Relaxed structures: P21/m V2O5(001) on Fm-3m PbTe(110)

4 cells of V2O5(001) on 3 of PbTe(110), with [100] along [001]; the film is strained by +4.2% and −2.8% in the plane and +0.8% along its normal. The learned potential PET-MAD placed the film on the substrate, for up to three pairs of terminations. DFT then relaxed up to 6 Å on each side of the interface, with the rest of the substrate held and the rest of the film rigid, and the same atoms of each slab alone.

The interface (120 O, 30 Pb, 30 Te and 48 V atoms), relaxed in r2SCAN+rVV10:
228
Lattice="0 6.5078 0 -13.8051 0 0 0 0 57.6" pbc="T T F"
Te -11.507 6.439 6.875
Te -6.905 6.439 6.875
Te -2.303 6.439 6.875
Pb -11.506 3.416 7.051
Pb -6.904 3.416 7.051
Pb -2.302 3.416 7.051
Pb -9.204 6.506 8.982
Pb -4.602 6.506 8.982
Pb 0 6.506 8.982
Te -9.206 3.228 9.105
Te -4.604 3.228 9.105
Te -0.003 3.228 9.105
Te -11.504 0 11.516
Te -6.902 0 11.516
Te -2.301 0 11.516
Pb -11.504 3.254 11.516
Pb -6.902 3.254 11.516
Pb -2.301 3.254 11.516
Pb -9.203 0 13.816
Pb -4.602 0 13.816
Pb 0 0 13.816
Te -9.203 3.254 13.816
Te -4.602 3.254 13.816
Te 0 3.254 13.816
Te -11.504 0 16.117
Te -6.902 0 16.117
Te -2.301 0 16.117
Pb -11.504 3.254 16.117
Pb -6.902 3.254 16.117
Pb -2.301 3.254 16.117
Pb -9.203 0 18.418
Pb -4.602 0 18.418
Pb 0 0 18.418
Te -9.203 3.254 18.418
Te -4.602 3.254 18.418
Te 0 3.254 18.418
Te -11.504 0 20.719
Te -6.902 0 20.719
Te -2.301 0 20.719
Pb -11.504 3.254 20.719
Pb -6.902 3.254 20.719
Pb -2.301 3.254 20.719
Pb -9.203 0 23.02
Pb -4.602 0 23.02
Pb 0 0 23.02
Te -9.203 3.254 23.02
Te -4.602 3.254 23.02
Te 0 3.254 23.02
Te -6.901 0 25.231
Te -11.374 0 25.368
Te -2.431 0 25.365
Pb -11.448 3.246 25.611
Pb -6.901 3.249 25.588
Pb -2.354 3.246 25.611
Pb -0.001 6.452 27.327
Pb -9.048 6.481 27.616
Pb -4.754 6.482 27.618
Te -9.156 3.248 27.711
Te -4.646 3.248 27.711
Te 0.001 3.261 27.651
O -6.896 0.095 29.484
O -10.476 0.061 29.6
O -3.316 0.061 29.598
O -13.795 0.005 29.699
O -6.895 2.285 30.917
O -13.797 2.282 30.997
O -10.378 2.286 30.962
O -3.412 2.286 30.962
V -10.369 0.525 31.146
V -6.895 0.51 31.055
V -3.421 0.524 31.145
V -13.797 0.534 31.221
O -8.621 0.374 31.702
O -5.168 0.374 31.701
O -6.895 4.902 31.685
O -12.075 0.365 31.839
O -1.715 0.365 31.838
O -13.797 4.902 31.815
O -10.351 4.905 31.752
O -3.439 4.905 31.751
V -6.895 3.415 32.319
V -13.797 3.413 32.416
V -10.345 3.418 32.371
V -3.445 3.418 32.37
O -12.068 3.027 32.834
O -8.617 3.029 32.774
O -5.173 3.029 32.773
O -1.722 3.027 32.834
O -10.329 1.055 33.329
O -6.895 1.061 33.28
O -3.461 1.055 33.328
O -13.797 1.055 33.382
V -8.605 0.737 33.849
V -5.184 0.737 33.848
V -12.058 0.719 33.886
V -1.732 0.719 33.885
O -13.797 3.755 34.436
O -10.329 3.769 34.41
O -6.895 3.779 34.386
O -3.461 3.769 34.409
O -12.057 5.705 34.443
O -8.604 5.723 34.413
O -5.185 5.723 34.413
O -1.732 5.705 34.443
V -12.061 3.673 35.088
V -8.61 3.691 35.08
V -5.18 3.692 35.08
V -1.729 3.673 35.088
O -12.043 1.832 35.225
O -8.595 1.837 35.189
O -5.195 1.837 35.189
O -1.747 1.832 35.224
O -12.072 4.063 36.596
O -8.621 4.063 36.596
O -5.169 4.063 36.596
O -1.718 4.063 36.596
O -13.797 6.426 36.662
O -10.345 6.426 36.662
O -6.894 6.426 36.662
O -3.443 6.426 36.662
O -13.797 2.186 38.011
O -10.345 2.186 38.011
O -6.894 2.186 38.011
O -3.443 2.186 38.011
V -13.797 0.368 38.174
V -10.346 0.368 38.174
V -6.895 0.368 38.174
V -3.444 0.368 38.174
O -12.071 0.257 38.835
O -8.62 0.257 38.835
O -5.169 0.257 38.835
O -1.717 0.257 38.835
O -13.797 4.806 38.856
O -10.346 4.806 38.856
O -6.894 4.806 38.856
O -3.443 4.806 38.856
V -13.798 3.278 39.404
V -10.347 3.278 39.404
V -6.896 3.278 39.404
V -3.444 3.278 39.404
O -12.072 2.92 39.903
O -8.62 2.92 39.903
O -5.169 2.92 39.903
O -1.718 2.92 39.903
O -13.798 1.02 40.406
O -10.346 1.02 40.406
O -6.895 1.02 40.406
O -3.444 1.02 40.406
V -12.072 0.663 40.904
V -8.621 0.663 40.904
V -5.17 0.663 40.904
V -1.718 0.663 40.904
O -13.797 3.682 41.474
O -10.346 3.682 41.474
O -6.895 3.682 41.474
O -3.443 3.682 41.474
O -12.072 5.644 41.453
O -8.621 5.644 41.453
O -5.169 5.644 41.453
O -1.718 5.644 41.453
V -12.072 3.572 42.136
V -8.621 3.572 42.136
V -5.17 3.572 42.136
V -1.719 3.572 42.136
O -12.072 1.754 42.298
O -8.621 1.754 42.298
O -5.169 1.754 42.298
O -1.718 1.754 42.298
O -12.072 4.024 43.647
O -8.621 4.024 43.647
O -5.169 4.024 43.647
O -1.718 4.024 43.647
O -13.797 6.387 43.713
O -10.345 6.387 43.713
O -6.894 6.387 43.713
O -3.443 6.387 43.713
O -13.797 2.147 45.062
O -10.345 2.147 45.062
O -6.894 2.147 45.062
O -3.443 2.147 45.062
V -13.799 0.344 45.209
V -10.348 0.344 45.209
V -6.897 0.344 45.209
V -3.445 0.344 45.209
O -12.074 0.195 45.871
O -8.623 0.195 45.871
O -5.172 0.195 45.871
O -1.72 0.195 45.871
O -13.799 4.746 45.903
O -10.348 4.746 45.903
O -6.897 4.746 45.903
O -3.445 4.746 45.903
V -13.802 3.24 46.453
V -10.351 3.24 46.453
V -6.9 3.24 46.453
V -3.449 3.24 46.453
O -12.075 2.882 46.93
O -8.624 2.882 46.93
O -5.173 2.882 46.93
O -1.721 2.882 46.93
O -13.8 0.887 47.472
O -10.348 0.887 47.472
O -6.897 0.887 47.472
O -3.446 0.887 47.472
V -12.075 0.538 47.967
V -8.624 0.538 47.967
V -5.173 0.538 47.967
V -1.721 0.538 47.967
O -13.8 3.585 48.536
O -10.348 3.585 48.536
O -6.897 3.585 48.536
O -3.446 3.585 48.536
O -12.073 5.55 48.561
O -8.622 5.55 48.561
O -5.17 5.55 48.561
O -1.719 5.55 48.561
V -12.074 3.448 49.203
V -8.622 3.448 49.203
V -5.171 3.448 49.203
V -1.72 3.448 49.203
O -12.073 1.632 49.337
O -8.621 1.632 49.337
O -5.17 1.632 49.337
O -1.719 1.632 49.337
O -12.075 3.865 50.702
O -8.623 3.865 50.702
O -5.172 3.865 50.702
O -1.721 3.865 50.702

The strained slab of P21/m V2O5(001) alone (120 O and 48 V atoms), relaxed in r2SCAN+rVV10:
168
Lattice="0 6.5078 0 -13.8051 0 0 0 0 34.56" pbc="T T F"
O -13.794 0.04 6.737
O -10.342 0.041 6.737
O -6.891 0.041 6.737
O -3.44 0.041 6.737
O -13.794 2.293 8.091
O -10.343 2.293 8.091
O -6.891 2.293 8.091
O -3.44 2.293 8.091
V -13.794 0.464 8.236
V -10.342 0.464 8.236
V -6.891 0.464 8.236
V -3.44 0.464 8.236
O -12.068 0.34 8.897
O -8.617 0.339 8.897
O -5.166 0.34 8.897
O -1.715 0.339 8.897
O -13.795 4.882 8.886
O -10.343 4.882 8.886
O -6.892 4.882 8.886
O -3.44 4.882 8.887
V -13.794 3.374 9.465
V -10.343 3.374 9.465
V -6.891 3.374 9.465
V -3.44 3.374 9.465
O -12.068 3.029 9.972
O -8.617 3.03 9.972
O -5.166 3.029 9.972
O -1.714 3.03 9.972
O -13.794 1.057 10.484
O -10.343 1.057 10.483
O -6.892 1.057 10.484
O -3.441 1.057 10.484
V -12.069 0.701 10.985
V -8.617 0.701 10.985
V -5.166 0.701 10.985
V -1.715 0.701 10.985
O -12.068 5.695 11.539
O -8.617 5.695 11.539
O -5.166 5.695 11.539
O -1.715 5.695 11.539
O -13.794 3.741 11.559
O -10.343 3.741 11.559
O -6.892 3.741 11.559
O -3.44 3.741 11.56
V -12.068 3.608 12.216
V -8.617 3.608 12.216
V -5.165 3.608 12.216
V -1.714 3.608 12.216
O -12.069 1.788 12.363
O -8.617 1.788 12.363
O -5.166 1.788 12.363
O -1.715 1.788 12.363
O -12.067 4.014 13.725
O -8.616 4.014 13.725
O -5.164 4.014 13.725
O -1.713 4.014 13.725
O -13.792 6.377 13.791
O -10.34 6.377 13.791
O -6.889 6.377 13.791
O -3.438 6.377 13.791
O -13.792 2.137 15.14
O -10.34 2.137 15.14
O -6.889 2.137 15.14
O -3.438 2.137 15.14
V -13.792 0.319 15.303
V -10.341 0.319 15.303
V -6.89 0.319 15.303
V -3.439 0.319 15.303
O -12.066 0.208 15.965
O -8.615 0.208 15.965
O -5.164 0.208 15.965
O -1.712 0.208 15.965
O -13.792 4.756 15.985
O -10.341 4.756 15.985
O -6.889 4.756 15.985
O -3.438 4.756 15.985
V -13.793 3.229 16.533
V -10.342 3.229 16.533
V -6.891 3.229 16.533
V -3.439 3.229 16.533
O -12.066 2.871 17.032
O -8.615 2.871 17.032
O -5.164 2.871 17.032
O -1.713 2.871 17.032
O -13.793 0.971 17.535
O -10.341 0.971 17.535
O -6.89 0.971 17.535
O -3.439 0.971 17.535
V -12.067 0.613 18.034
V -8.616 0.613 18.034
V -5.165 0.613 18.034
V -1.713 0.613 18.034
O -13.792 3.633 18.603
O -10.341 3.633 18.603
O -6.89 3.633 18.603
O -3.438 3.633 18.603
O -12.067 5.594 18.582
O -8.616 5.594 18.582
O -5.164 5.594 18.582
O -1.713 5.594 18.582
V -12.067 3.522 19.265
V -8.616 3.522 19.265
V -5.165 3.522 19.265
V -1.713 3.522 19.265
O -12.067 1.705 19.427
O -8.616 1.705 19.427
O -5.164 1.705 19.427
O -1.713 1.705 19.427
O -12.067 3.975 20.776
O -8.616 3.975 20.776
O -5.164 3.975 20.776
O -1.713 3.975 20.776
O -13.792 6.338 20.842
O -10.34 6.338 20.842
O -6.889 6.338 20.842
O -3.438 6.338 20.842
O -13.792 2.098 22.191
O -10.34 2.098 22.191
O -6.889 2.098 22.191
O -3.438 2.098 22.191
V -13.794 0.295 22.338
V -10.343 0.295 22.338
V -6.891 0.295 22.338
V -3.44 0.295 22.338
O -12.069 0.145 23
O -8.618 0.145 23
O -5.166 0.145 23
O -1.715 0.145 23
O -13.794 4.697 23.032
O -10.343 4.697 23.032
O -6.891 4.697 23.032
O -3.44 4.697 23.032
V -13.797 3.19 23.583
V -10.346 3.19 23.583
V -6.895 3.19 23.583
V -3.444 3.19 23.583
O -12.07 2.832 24.06
O -8.619 2.832 24.06
O -5.168 2.832 24.06
O -1.716 2.832 24.06
O -13.794 0.838 24.601
O -10.343 0.838 24.601
O -6.892 0.838 24.601
O -3.441 0.838 24.601
V -12.07 0.489 25.096
V -8.619 0.489 25.096
V -5.168 0.489 25.096
V -1.716 0.489 25.096
O -13.794 3.536 25.665
O -10.343 3.536 25.665
O -6.892 3.536 25.665
O -3.441 3.536 25.665
O -12.068 5.501 25.691
O -8.617 5.501 25.691
O -5.165 5.501 25.691
O -1.714 5.501 25.691
V -12.069 3.399 26.332
V -8.617 3.399 26.332
V -5.166 3.399 26.332
V -1.715 3.399 26.332
O -12.068 1.583 26.467
O -8.616 1.583 26.467
O -5.165 1.583 26.467
O -1.714 1.583 26.467
O -12.07 3.815 27.831
O -8.618 3.815 27.831
O -5.167 3.815 27.831
O -1.716 3.815 27.831
